Relaxed structures: Fm-3m TiC(100) on Pa-3 PdSb2(100)

9 cells of TiC(100) on 2 of PdSb2(100), with [01-1] along [011]; the film is strained by +0.1% and +0.1% in the plane and +0.2% along its normal. The learned potential PET-MAD placed the film on the substrate, for up to three pairs of terminations. DFT then relaxed up to 6 Å on each side of the interface, with the rest of the substrate held and the rest of the film rigid, and the same atoms of each slab alone.

The interface (54 C, 16 Pd, 32 Sb and 54 Ti atoms), relaxed in r2SCAN+rVV10:
156
Lattice="6.4948 6.4948 0 -6.4948 6.4948 0 0 0 38.4" pbc="T T F"
Sb -0.944 1.539 7.194
Sb -2.31 4.782 7.191
Sb 4.185 4.782 7.191
Sb -0.944 8.034 7.194
Pd -0.047 3.813 8.163
Pd -3.206 7.057 8.157
Pd 3.288 7.057 8.157
Pd -0.047 10.308 8.163
Sb 2.402 2.985 8.563
Sb -5.655 6.236 8.563
Sb 0.84 6.236 8.563
Sb 2.403 9.48 8.563
Sb -0.89 2.385 10.269
Sb -2.357 5.631 10.264
Sb 4.138 5.631 10.264
Sb -0.89 8.88 10.269
Pd 3.223 3.265 11.107
Pd -6.47 6.514 11.109
Pd 0.025 6.514 11.109
Pd 3.223 9.76 11.107
Sb 0.821 4.068 11.903
Sb -4.068 7.316 11.903
Sb 2.427 7.316 11.903
Sb 0.821 10.563 11.903
Sb -2.421 4 13.528
Sb -0.832 7.272 13.506
Sb -2.461 10.493 13.536
Sb 5.735 7.226 13.562
Pd 0 3.156 14.328
Pd -3.277 6.425 14.315
Pd 3.307 6.447 14.324
Pd -0.026 9.72 14.317
Sb 0.882 5.582 14.984
Sb 2.406 8.835 15.082
Sb -4.096 8.849 15.169
Sb 0.845 12.073 15.236
Sb -2.421 5.516 16.684
Sb -0.888 8.971 16.747
Sb -0.852 2.264 16.804
Sb 4.154 5.719 16.845
Pd -0.129 6.539 17.276
Pd 3.257 3.391 17.597
Pd 3.269 9.655 17.565
Pd -0.047 0.092 18.143
Sb 1 10.664 18.145
Sb 0.588 4.239 18.178
Sb 2.158 7.285 18.185
Sb -3.798 7.459 18.193
C -0.243 4.468 20.293
C -2.439 6.659 20.311
C 1.952 6.663 20.339
C 1.9 2.311 20.448
C 4.088 4.481 20.411
Ti -0.263 6.693 20.403
C 6.221 6.66 20.409
C -0.267 8.833 20.398
C 4.087 8.839 20.377
C 1.901 10.998 20.413
Ti -0.261 2.307 20.496
Ti -2.431 4.489 20.453
Ti 1.993 4.451 20.522
Ti 4.104 6.656 20.494
Ti -2.406 8.834 20.487
Ti 1.925 8.87 20.522
Ti -0.297 10.996 20.55
Ti -4.637 6.645 20.584
C -2.411 4.501 22.536
C -0.252 6.654 22.512
C -0.259 2.334 22.567
Ti 1.916 2.325 22.627
Ti -0.245 4.504 22.581
C 1.915 4.497 22.576
Ti 4.077 4.492 22.637
C -4.586 6.657 22.613
Ti -2.417 6.661 22.603
Ti 1.913 6.666 22.593
C 4.074 6.664 22.569
Ti 6.225 6.663 22.631
C -2.416 8.817 22.573
Ti -0.257 8.819 22.609
C 1.915 8.827 22.575
Ti 4.082 8.834 22.609
C -0.257 10.991 22.603
Ti 1.905 10.986 22.635
Ti -0.255 2.337 24.749
C 1.909 2.332 24.743
Ti -2.412 4.497 24.747
C -0.253 4.498 24.722
C 4.073 4.495 24.742
C -2.413 6.657 24.728
Ti -0.255 6.659 24.747
C 1.909 6.664 24.727
C 6.238 6.661 24.744
C -0.255 8.817 24.737
C 4.076 8.829 24.733
C 1.913 10.988 24.74
Ti 1.906 4.498 24.754
Ti -4.585 6.661 24.767
Ti 4.072 6.664 24.755
Ti -2.415 8.821 24.756
Ti 1.912 8.82 24.756
Ti -0.254 10.989 24.765
C -0.254 2.33 26.91
Ti 1.91 2.331 26.903
C -2.419 4.495 26.91
Ti -0.255 4.496 26.903
C 1.911 4.495 26.91
Ti 4.075 4.496 26.903
C -4.584 6.66 26.91
Ti -2.42 6.661 26.903
C -0.254 6.66 26.91
Ti 1.91 6.661 26.903
C 4.076 6.659 26.91
Ti 6.24 6.661 26.903
C -2.419 8.824 26.91
Ti -0.255 8.826 26.903
C 1.911 8.824 26.91
Ti 4.075 8.826 26.903
C -0.254 10.989 26.91
Ti 1.91 10.991 26.903
Ti -0.255 2.331 29.047
Ti -2.42 4.496 29.047
Ti 1.91 4.496 29.047
Ti -4.585 6.661 29.047
Ti -0.255 6.661 29.047
Ti 4.075 6.661 29.047
Ti -2.42 8.826 29.047
Ti 1.91 8.826 29.047
Ti -0.255 10.991 29.047
C 1.91 2.33 29.063
C -0.255 4.495 29.063
C 4.074 4.495 29.063
C -2.42 6.66 29.063
C 1.91 6.659 29.063
C 6.239 6.66 29.063
C -0.255 8.824 29.063
C 4.074 8.825 29.063
C 1.91 10.989 29.063
Ti 1.911 2.329 31.135
Ti -0.254 4.494 31.135
Ti 4.076 4.494 31.135
Ti -2.419 6.659 31.135
Ti 1.911 6.659 31.135
Ti 6.24 6.659 31.135
Ti -0.254 8.824 31.135
Ti 4.076 8.824 31.135
Ti 1.911 10.989 31.135
C -0.254 2.33 31.235
C -2.419 4.495 31.235
C 1.911 4.495 31.235
C -4.584 6.66 31.235
C -0.254 6.66 31.235
C 4.075 6.66 31.235
C -2.419 8.825 31.235
C 1.911 8.825 31.235
C -0.254 10.99 31.235

The strained slab of Fm-3m TiC(100) alone (54 C and 54 Ti atoms), relaxed in r2SCAN+rVV10:
108
Lattice="6.4948 6.4948 0 -6.4948 6.4948 0 0 0 24" pbc="T T F"
C 1.896 2.325 6.587
C -0.269 4.49 6.587
C 4.061 4.49 6.587
C -2.434 6.655 6.587
C 1.896 6.655 6.587
C 6.226 6.655 6.587
C -0.269 8.82 6.587
C 4.061 8.82 6.587
C 1.896 10.985 6.587
Ti -0.269 2.325 6.676
Ti -2.434 4.49 6.676
Ti 1.896 4.49 6.676
Ti -4.599 6.655 6.676
Ti -0.269 6.655 6.676
Ti 4.061 6.655 6.676
Ti -2.434 8.819 6.676
Ti 1.896 8.819 6.676
Ti -0.269 10.985 6.676
C -0.269 2.325 8.755
Ti 1.896 2.325 8.774
C -2.434 4.49 8.755
Ti -0.269 4.49 8.773
C 1.896 4.49 8.755
Ti 4.061 4.49 8.774
C -4.599 6.655 8.755
Ti -2.434 6.655 8.773
C -0.269 6.655 8.755
Ti 1.896 6.655 8.774
C 4.061 6.655 8.755
Ti 6.226 6.655 8.773
C -2.434 8.82 8.755
Ti -0.269 8.82 8.773
C 1.896 8.82 8.755
Ti 4.061 8.82 8.773
C -0.269 10.985 8.755
Ti 1.896 10.985 8.774
Ti -0.269 2.325 10.925
C 1.896 2.325 10.914
Ti -2.434 4.49 10.925
C -0.269 4.49 10.914
Ti 1.896 4.49 10.925
C 4.061 4.49 10.914
Ti -4.599 6.655 10.925
C -2.434 6.655 10.914
Ti -0.269 6.654 10.925
C 1.896 6.655 10.914
Ti 4.061 6.655 10.925
C 6.226 6.655 10.914
Ti -2.434 8.819 10.925
C -0.269 8.819 10.914
Ti 1.896 8.819 10.925
C 4.061 8.819 10.914
Ti -0.269 10.984 10.925
C 1.896 10.984 10.914
C -0.268 2.324 13.087
Ti 1.896 2.325 13.079
C -2.433 4.489 13.087
Ti -0.269 4.49 13.079
C 1.897 4.489 13.087
Ti 4.061 4.49 13.079
C -4.598 6.654 13.087
Ti -2.434 6.655 13.079
C -0.268 6.654 13.087
Ti 1.896 6.655 13.079
C 4.061 6.654 13.087
Ti 6.226 6.655 13.079
C -2.433 8.819 13.087
Ti -0.269 8.82 13.079
C 1.897 8.819 13.087
Ti 4.061 8.82 13.079
C -0.268 10.983 13.087
Ti 1.896 10.985 13.079
Ti -0.269 2.325 15.223
C 1.895 2.324 15.239
Ti -2.434 4.49 15.223
C -0.27 4.489 15.239
Ti 1.896 4.49 15.223
C 4.06 4.489 15.239
Ti -4.599 6.655 15.223
C -2.435 6.654 15.239
Ti -0.269 6.655 15.223
C 1.895 6.654 15.239
Ti 4.06 6.655 15.223
C 6.225 6.654 15.239
Ti -2.434 8.82 15.223
C -0.27 8.819 15.239
Ti 1.896 8.82 15.223
C 4.06 8.819 15.239
Ti -0.269 10.985 15.223
C 1.895 10.984 15.239
Ti 1.896 2.324 17.311
Ti -0.269 4.489 17.311
Ti 4.061 4.489 17.311
Ti -2.434 6.653 17.311
Ti 1.896 6.653 17.311
Ti 6.226 6.653 17.311
Ti -0.269 8.819 17.311
Ti 4.061 8.819 17.311
Ti 1.896 10.983 17.311
C -0.269 2.325 17.411
C -2.434 4.489 17.411
C 1.896 4.489 17.411
C -4.599 6.654 17.411
C -0.269 6.654 17.411
C 4.061 6.654 17.411
C -2.434 8.819 17.411
C 1.896 8.819 17.411
C -0.269 10.984 17.411
